Relaxed structures: P42/ncm AuBr(001) on F-43m AlP(110)

6 cells of AuBr(001) on 5 of AlP(110), with [120] along [1-11]; the film is strained by +3.2% and −2.7% in the plane and +0.0% along its normal. The learned potential PET-MAD placed the film on the substrate, for up to three pairs of terminations. DFT then relaxed up to 6 Å on each side of the interface, with the rest of the substrate held and the rest of the film rigid, and the same atoms of each slab alone.

The interface (50 Al, 36 Au, 36 Br and 50 P atoms), relaxed in r2SCAN+rVV10:
172
Lattice="-7.7267 5.4636 0 -3.8633 -10.9272 0 0 0 51.2" pbc="T T F"
P -3.868 -9.705 6.893
P -7.732 -4.241 6.893
P -3.868 -4.241 6.893
P -7.732 1.223 6.893
P -3.868 1.223 6.893
Al -5.799 -8.601 7.5
Al -9.663 -3.137 7.5
Al -5.799 -3.137 7.5
Al -1.936 -3.137 7.5
Al -5.799 2.326 7.5
Al -3.864 -10.924 8.915
Al -7.728 -5.461 8.915
Al -3.864 -5.461 8.915
Al -7.728 0.003 8.915
Al -3.864 0.003 8.915
P -5.797 -6.829 9.01
P -9.66 -1.365 9.01
P -5.797 -1.365 9.01
P -1.934 -1.365 9.01
P -5.797 4.099 9.01
P -3.863 -9.585 10.908
Al -5.794 -8.21 10.947
P -7.727 -4.122 10.908
P -3.863 -4.122 10.908
Al -9.657 -2.747 10.947
Al -5.794 -2.747 10.947
Al -1.93 -2.747 10.947
P -7.727 1.342 10.908
P -3.863 1.342 10.908
Al -5.794 2.717 10.947
P -5.795 -6.83 12.855
Al -7.727 -5.464 12.855
Al -3.863 -5.464 12.855
P -9.658 -1.366 12.855
P -5.795 -1.366 12.855
P -1.932 -1.366 12.855
Al -7.727 0 12.855
Al -3.863 0 12.855
Al 0 0 12.855
P -5.795 4.098 12.855
P -3.863 -9.561 14.786
Al -5.795 -8.195 14.786
P -7.727 -4.098 14.786
P -3.863 -4.098 14.786
Al -9.658 -2.732 14.786
Al -5.795 -2.732 14.786
Al -1.932 -2.732 14.786
P -7.727 1.366 14.786
P -3.863 1.366 14.786
Al -5.795 2.732 14.786
P -5.795 -6.83 16.718
Al -7.727 -5.464 16.718
Al -3.863 -5.464 16.718
P -9.658 -1.366 16.718
P -5.795 -1.366 16.718
P -1.932 -1.366 16.718
Al -7.727 0 16.718
Al -3.863 0 16.718
Al 0 0 16.718
P -5.795 4.098 16.718
P -3.863 -9.561 18.65
Al -5.795 -8.195 18.65
P -7.727 -4.098 18.65
P -3.863 -4.098 18.65
Al -9.658 -2.732 18.65
Al -5.795 -2.732 18.65
Al -1.932 -2.732 18.65
P -7.727 1.366 18.65
P -3.863 1.366 18.65
Al -5.795 2.732 18.65
P -5.796 -6.853 20.606
Al -7.725 -5.471 20.569
Al -3.864 -5.472 20.571
P -9.66 -1.39 20.604
P -5.795 -1.392 20.606
P -1.931 -1.393 20.604
Al -7.729 -0.014 20.566
Al -3.863 -0.015 20.567
Al -0.003 -0.01 20.566
P -5.795 4.079 20.594
P -3.864 -9.546 22.505
P -7.725 -4.085 22.513
P -3.864 -4.093 22.52
P -7.731 1.366 22.509
P -3.864 1.368 22.509
Al -5.8 -8.183 22.602
Al -9.659 -2.715 22.603
Al -5.792 -2.716 22.608
Al -1.932 -2.721 22.602
Al -5.797 2.732 22.571
Al -7.722 -5.852 24.028
Al -3.87 -5.854 24.048
Al -7.724 -0.387 24.044
Al -7.725 5.083 24.022
Al -3.871 -0.376 24.054
P -5.801 -6.981 24.635
P -9.661 -1.508 24.634
P -5.794 -1.512 24.642
P -1.928 -1.492 24.616
P -5.796 3.949 24.582
Br -3.901 -8.444 27.735
Br -5.852 -4.748 27.693
Br -3.946 0.714 27.659
Br -1.992 -3.008 27.771
Br -7.774 -1.124 27.827
Br -9.705 -6.571 27.88
Au -4.41 -9.796 29.747
Au -6.316 -6.125 29.707
Au -5.365 -3.399 29.716
Au -4.394 -0.657 29.686
Au -3.43 2.058 29.689
Au -3.432 -7.087 29.759
Au -2.47 -4.348 29.792
Au -8.255 -2.482 29.842
Au -1.514 -1.619 29.769
Au -7.289 0.239 29.832
Au -9.23 -5.213 29.884
Au -6.322 2.979 29.875
Br -6.797 -7.512 31.7
Br -4.853 -2.021 31.705
Br -2.985 -5.723 31.779
Br -1.047 -0.222 31.755
Br -6.806 1.581 31.848
Br -8.717 -3.832 31.861
Br -3.914 -8.419 34.068
Br -9.709 -6.598 34.068
Br -5.846 -4.777 34.068
Br -1.982 -2.956 34.068
Br -7.777 -1.135 34.068
Br -3.914 0.687 34.068
Au -5.36 -7.96 36.025
Au -8.257 -7.049 36.021
Au -4.394 -5.228 36.021
Au -7.292 -4.317 36.025
Au -10.189 -3.406 36.021
Au -3.428 -2.496 36.025
Au -6.326 -1.585 36.021
Au -9.223 -0.675 36.025
Au -2.462 0.236 36.021
Au -5.36 1.146 36.025
Au -8.257 2.057 36.021
Au -7.292 4.789 36.025
Br -6.812 -7.503 37.978
Br -2.949 -5.682 37.978
Br -8.744 -3.861 37.978
Br -4.881 -2.04 37.978
Br -1.017 -0.219 37.978
Br -6.812 1.603 37.978
Br -3.917 -8.416 40.265
Br -9.712 -6.595 40.265
Br -5.849 -4.773 40.265
Br -1.986 -2.952 40.265
Br -7.78 -1.131 40.265
Br -3.917 0.69 40.265
Au -4.399 -9.784 42.272
Au -3.431 -7.048 42.27
Au -6.33 -6.142 42.272
Au -9.226 -5.227 42.27
Au -2.467 -4.321 42.272
Au -5.363 -3.406 42.27
Au -8.262 -2.499 42.272
Au -1.5 -1.585 42.27
Au -4.399 -0.678 42.272
Au -7.295 0.236 42.27
Au -3.431 2.058 42.27
Au -6.33 2.964 42.272
Br -6.816 -7.505 44.288
Br -2.952 -5.684 44.288
Br -8.747 -3.863 44.288
Br -4.884 -2.042 44.288
Br -1.021 -0.221 44.288
Br -6.816 1.601 44.288

The strained slab of P42/ncm AuBr(001) alone (36 Au and 36 Br atoms), relaxed in r2SCAN+rVV10:
72
Lattice="-7.7267 5.4636 0 -3.8633 -10.9272 0 0 0 30.24" pbc="T T F"
Br -3.921 -8.416 6.856
Br -9.715 -6.594 6.856
Br -5.852 -4.773 6.856
Br -1.989 -2.953 6.856
Br -7.784 -1.13 6.857
Br -3.921 0.69 6.856
Au -4.397 -9.781 8.874
Au -3.433 -7.054 8.871
Au -6.329 -6.138 8.874
Au -9.228 -5.231 8.872
Au -2.466 -4.318 8.874
Au -5.365 -3.411 8.872
Au -8.26 -2.495 8.874
Au -1.502 -1.59 8.872
Au -4.397 -0.675 8.874
Au -7.296 0.232 8.872
Au -3.433 2.053 8.872
Au -6.329 2.968 8.874
Br -6.812 -7.507 10.879
Br -2.949 -5.686 10.878
Br -8.744 -3.863 10.879
Br -4.881 -2.043 10.879
Br -1.018 -0.222 10.879
Br -6.812 1.6 10.879
Br -3.912 -8.416 13.165
Br -9.707 -6.594 13.165
Br -5.843 -4.773 13.165
Br -1.98 -2.952 13.165
Br -7.775 -1.131 13.165
Br -3.912 0.69 13.165
Au -5.358 -7.956 15.122
Au -8.255 -7.045 15.117
Au -4.392 -5.224 15.117
Au -7.289 -4.314 15.122
Au -10.187 -3.403 15.117
Au -3.426 -2.492 15.122
Au -6.323 -1.581 15.117
Au -9.221 -0.671 15.122
Au -2.46 0.24 15.117
Au -5.358 1.15 15.122
Au -8.255 2.061 15.117
Au -7.289 4.793 15.122
Br -6.81 -7.5 17.074
Br -2.947 -5.679 17.074
Br -8.742 -3.857 17.074
Br -4.878 -2.036 17.074
Br -1.015 -0.215 17.074
Br -6.81 1.606 17.074
Br -3.915 -8.412 19.361
Br -9.71 -6.591 19.361
Br -5.847 -4.77 19.361
Br -1.983 -2.949 19.361
Br -7.778 -1.127 19.361
Br -3.915 0.694 19.361
Au -4.396 -9.78 21.369
Au -3.429 -7.045 21.366
Au -6.328 -6.138 21.369
Au -9.224 -5.223 21.366
Au -2.464 -4.317 21.369
Au -5.36 -3.402 21.366
Au -8.259 -2.496 21.369
Au -1.497 -1.581 21.366
Au -4.396 -0.675 21.369
Au -7.292 0.24 21.366
Au -3.429 2.061 21.366
Au -6.328 2.968 21.369
Br -6.813 -7.502 23.384
Br -2.95 -5.68 23.384
Br -8.745 -3.859 23.384
Br -4.881 -2.038 23.384
Br -1.018 -0.217 23.384
Br -6.813 1.604 23.384
